Relaxed surfaces of Pd3P4S2 (Pbca)

Miller indices refer to the conventional cell with roughly a = 19.1 Å, b = 5.8 Å, c = 5.8 Å. A slab's termination, or an adsorbate's site, needn't be the most stable one. Unless it was free, the lattice is the bulk crystal's, which may come from another functional.

A (100) slab (16 P, 12 Pd and 8 S atoms), relaxed in r2SCAN+rVV10:
36
Lattice="5.7525 0 0 0 5.77 0 0 0 30.8054" pbc="T T F"
S 2.212 1.752 7.135
S 0.664 4.637 7.135
Pd 5.741 1.091 7.671
Pd 2.888 3.976 7.671
P 3.569 0.386 8.037
P 5.059 3.271 8.037
P 3.597 0.727 10.223
P 5.032 3.612 10.223
Pd 2.878 2.88 10.632
Pd 5.75 5.765 10.632
P 0.718 2.15 11.013
P 2.158 5.035 11.013
P 0.697 2.505 13.191
P 2.18 5.39 13.191
Pd 2.854 1.795 13.609
Pd 0.022 4.68 13.609
S 5.093 1.141 14.104
S 3.536 4.026 14.104
S 2.217 1.141 16.702
S 0.659 4.026 16.702
Pd 5.73 1.795 17.196
Pd 2.899 4.68 17.196
P 3.573 2.505 17.615
P 5.056 5.39 17.615
P 3.595 2.15 19.792
P 5.034 5.035 19.792
Pd 0.002 2.88 20.174
Pd 2.874 5.765 20.174
P 0.72 0.727 20.582
P 2.156 3.612 20.582
P 0.693 0.386 22.769
P 2.183 3.271 22.769
Pd 2.865 1.091 23.134
Pd 0.011 3.976 23.134
S 5.089 1.752 23.67
S 3.54 4.637 23.67
